Relaxed structures: F-43m ZnTe(100) on Pnma BaCeO3(010)

2 cells of ZnTe(100) on 1 of BaCeO3(010), with [001] along [100]; the film is strained by +2.4% and +2.0% in the plane and −2.5% along its normal. The learned potential PET-MAD placed the film on the substrate, for up to three pairs of terminations. DFT then relaxed up to 6 Å on each side of the interface, with the rest of the substrate held and the rest of the film rigid, and the same atoms of each slab alone.

The interface (10 Ba, 10 Ce, 30 O, 12 Te and 12 Zn atoms), relaxed in r2SCAN+rVV10:
74
Lattice="6.2092 0 0 0 6.2326 0 0 0 51.2" pbc="T T F"
Ce 3.08 3.145 6.806
O 1.5 4.64 6.796
O 4.603 4.708 6.789
Ce 6.184 6.206 6.807
O 1.541 1.547 7.163
O 4.648 1.566 7.161
Ba 3.062 0.01 8.857
Ba 6.165 3.111 8.854
O 3.13 3.499 8.953
O 0.017 5.848 8.953
O 4.423 1.337 10.834
O 1.32 1.777 10.831
Ce 0 0 11.148
Ce 3.105 3.116 11.148
O 4.842 4.493 11.521
O 1.737 4.856 11.521
O 6.108 0.496 13.339
O 3.003 2.62 13.339
Ba 0.14 3.158 13.339
Ba 3.244 6.191 13.339
O 4.842 4.493 15.157
O 1.737 4.856 15.157
Ce 0 0 15.53
Ce 3.105 3.116 15.53
O 4.472 1.377 15.904
O 1.368 1.74 15.904
Ba 2.965 0.041 17.722
Ba 6.07 3.075 17.722
O 3.206 3.612 17.722
O 0.101 5.737 17.722
O 4.472 1.377 19.54
O 1.368 1.74 19.54
Ce 0 0 19.913
Ce 3.105 3.116 19.913
O 4.842 4.493 20.286
O 1.737 4.856 20.286
O 6.077 0.483 22.104
O 2.999 2.629 22.111
Ba 0.154 3.157 22.111
Ba 3.257 6.201 22.091
O 1.863 4.935 23.945
O 4.932 4.358 24.061
Ce 6.193 0.014 24.314
Ce 3.083 3.108 24.311
O 1.26 1.868 24.649
O 4.336 1.299 24.706
O 0.29 5.71 26.306
Ba 2.836 0.008 26.436
Ba 6.035 3.225 26.417
O 3.115 3.509 26.589
Zn 3.006 3.382 28.471
Te 1.338 1.726 29.455
Te 4.646 5.071 29.493
Zn 2.985 0.255 31.007
Zn 6.085 3.393 30.991
Te 4.53 1.837 32.47
Te 1.425 4.942 32.478
Zn 6.084 0.275 33.95
Zn 2.98 3.392 33.95
Te 1.427 1.833 35.433
Te 4.532 4.95 35.433
Zn 2.98 0.275 36.916
Zn 6.084 3.392 36.916
Te 4.532 1.833 38.4
Te 1.427 4.95 38.4
Zn 6.084 0.275 39.883
Zn 2.98 3.392 39.883
Te 1.418 1.824 41.364
Te 4.542 4.961 41.367
Zn 2.976 0.276 42.871
Zn 6.087 3.391 42.868
Te 4.357 2.011 44.42
Te 1.596 4.779 44.426
Zn 6.085 0.284 44.466

The strained slab of F-43m ZnTe(100) alone (12 Te and 12 Zn atoms), relaxed in r2SCAN+rVV10:
24
Lattice="6.2092 0 0 0 6.2326 0 0 0 28.8" pbc="T T F"
Te 1.26 1.655 6.891
Zn 2.983 3.388 6.852
Te 4.711 5.117 6.891
Zn 2.983 0.266 8.447
Zn 6.085 3.382 8.446
Te 1.44 4.931 9.949
Te 4.528 1.831 9.951
Zn 6.089 0.265 11.431
Zn 2.985 3.381 11.431
Te 1.432 1.823 12.915
Te 4.537 4.939 12.915
Zn 2.985 0.265 14.398
Zn 6.089 3.381 14.398
Te 4.537 1.823 15.881
Te 1.432 4.939 15.881
Zn 6.089 0.265 17.365
Zn 2.985 3.381 17.365
Te 1.423 1.813 18.845
Te 4.546 4.95 18.849
Zn 6.091 3.381 20.35
Zn 2.981 0.265 20.353
Zn 6.09 0.273 21.948
Te 4.361 2 21.902
Te 1.601 4.768 21.907

The interface (10 Ba, 10 Ce, 30 O, 12 Te and 12 Zn atoms), relaxed in r2SCAN+rVV10:
74
Lattice="6.2092 0 0 0 6.2326 0 0 0 51.2" pbc="T T F"
O 3.321 3.578 6.646
O 0.221 5.765 6.646
Ba 5.971 3.268 6.687
Ba 2.868 6.078 6.689
O 4.304 1.198 8.399
O 1.199 1.917 8.4
Ce 6.197 0.03 8.742
Ce 3.092 3.086 8.742
O 5.048 4.304 9.005
O 1.945 5.045 9.007
O 6.076 0.482 10.965
O 2.976 2.635 10.966
Ba 0.153 3.139 10.996
Ba 3.259 6.213 10.999
O 4.842 4.493 12.802
O 1.737 4.856 12.802
Ce 0 0 13.175
Ce 3.105 3.116 13.175
O 4.472 1.377 13.549
O 1.368 1.74 13.549
Ba 2.965 0.041 15.367
Ba 6.07 3.075 15.367
O 3.206 3.612 15.367
O 0.101 5.737 15.367
O 4.472 1.377 17.185
O 1.368 1.74 17.185
Ce 0 0 17.558
Ce 3.105 3.116 17.558
O 4.842 4.493 17.931
O 1.737 4.856 17.931
O 6.108 0.496 19.749
O 3.003 2.62 19.749
Ba 0.14 3.158 19.749
Ba 3.244 6.191 19.749
O 4.842 4.493 21.567
O 1.737 4.856 21.567
Ce 0.006 0.015 21.928
Ce 3.119 3.103 21.927
O 4.446 1.352 22.189
O 1.359 1.75 22.318
Ba 6.121 3.122 24.177
O 3.344 3.531 24.155
O 5.963 5.824 24.153
Ba 3.118 6.23 24.155
O 1.533 1.548 25.758
O 4.631 1.553 25.937
O 1.515 4.654 26.1
Ce 0.021 0.023 26.261
Ce 3.033 3.083 26.261
O 4.626 4.675 26.743
Zn 4.625 4.678 28.653
Te 0.079 0.116 29.624
Te 2.963 3.007 29.624
Zn 4.626 1.563 31.121
Zn 1.521 4.678 31.117
Te 6.176 3.124 32.602
Te 3.078 6.232 32.602
Zn 1.523 1.562 34.082
Zn 4.628 4.678 34.082
Te 6.18 0.004 35.565
Te 3.075 3.12 35.565
Zn 4.628 1.562 37.049
Zn 1.523 4.678 37.049
Te 3.075 0.004 38.532
Te 6.18 3.12 38.532
Zn 1.523 1.562 40.015
Zn 4.628 4.678 40.015
Te 6.19 0.015 41.5
Te 3.066 3.11 41.496
Zn 4.624 1.563 43.004
Zn 1.525 4.678 43
Zn 1.524 1.57 44.598
Te 6.004 3.298 44.552
Te 3.244 6.066 44.558

The interface (10 Ba, 10 Ce, 30 O, 12 Te and 12 Zn atoms), relaxed in r2SCAN+rVV10:
74
Lattice="6.2092 0 0 0 6.2326 0 0 0 53.76" pbc="T T F"
Ce 3.08 3.145 6.594
O 1.5 4.64 6.584
O 4.603 4.708 6.577
Ce 6.184 6.206 6.595
O 4.648 1.566 6.949
O 1.541 1.547 6.951
Ba 3.062 0.01 8.645
Ba 6.165 3.111 8.643
O 3.13 3.499 8.742
O 0.017 5.848 8.742
O 4.423 1.337 10.622
O 1.32 1.777 10.619
Ce 0 0 10.936
Ce 3.105 3.116 10.936
O 4.842 4.493 11.309
O 1.737 4.856 11.309
O 6.108 0.496 13.128
O 3.003 2.62 13.128
Ba 0.14 3.158 13.128
Ba 3.244 6.191 13.128
O 4.842 4.493 14.946
O 1.737 4.856 14.946
Ce 0 0 15.319
Ce 3.105 3.116 15.319
O 4.472 1.377 15.692
O 1.368 1.74 15.692
Ba 2.965 0.041 17.51
Ba 6.07 3.075 17.51
O 3.206 3.612 17.51
O 0.101 5.737 17.51
O 4.472 1.377 19.328
O 1.368 1.74 19.328
Ce 0 0 19.701
Ce 3.105 3.116 19.701
O 4.842 4.493 20.074
O 1.737 4.856 20.074
O 6.081 0.489 21.892
O 2.982 2.645 21.905
Ba 0.15 3.156 21.891
Ba 3.252 6.2 21.892
O 4.971 4.375 23.809
O 1.851 5.008 23.828
Ce 6.18 0.025 24.079
Ce 3.071 3.103 24.126
O 4.327 1.231 24.471
O 1.186 1.876 24.453
Ba 5.937 3.205 26.198
O 3.283 3.599 26.181
O 0.179 5.76 26.231
Ba 2.864 6.127 26.211
Te 5.895 0.212 28.44
Zn 4.895 1.332 30.615
Zn 0.585 5.64 30.675
Te 2.655 0.494 31.851
Te 5.714 3.565 31.856
Zn 1.096 2.051 33.352
Zn 4.151 5.124 33.352
Te 5.731 0.469 34.83
Te 2.626 3.585 34.83
Zn 4.178 2.027 36.313
Zn 1.074 5.144 36.313
Te 2.626 0.469 37.797
Te 5.731 3.585 37.797
Zn 1.074 2.027 39.28
Zn 4.178 5.144 39.28
Te 5.731 0.469 40.763
Te 2.626 3.585 40.763
Zn 4.193 2.008 42.239
Zn 1.056 5.16 42.239
Te 2.624 0.471 43.742
Te 5.73 3.584 43.739
Zn 1.496 2.451 45.083
Zn 3.751 4.715 45.086
Te 2.619 3.585 46.995

The strained slab of F-43m ZnTe(100) alone (12 Te and 12 Zn atoms), relaxed in r2SCAN+rVV10:
24
Lattice="6.2092 0 0 0 6.2326 0 0 0 32" pbc="T T F"
Te 5.394 0.675 6.794
Zn 4.276 1.82 8.695
Zn 0.325 5.785 8.697
Te 2.3 0.685 10.055
Te 5.406 3.8 10.05
Zn 0.761 2.257 11.553
Zn 3.836 5.34 11.551
Te 5.405 0.68 13.03
Te 2.3 3.797 13.03
Zn 3.853 2.239 14.514
Zn 0.748 5.355 14.514
Te 2.3 0.68 15.997
Te 5.405 3.797 15.997
Zn 0.748 2.239 17.48
Zn 3.853 5.355 17.48
Te 5.405 0.68 18.964
Te 2.3 3.797 18.964
Zn 3.867 2.22 20.44
Zn 0.731 5.372 20.44
Te 2.298 0.682 21.943
Te 5.404 3.796 21.939
Zn 1.171 2.662 23.283
Zn 3.425 4.927 23.286
Te 2.294 3.797 25.196
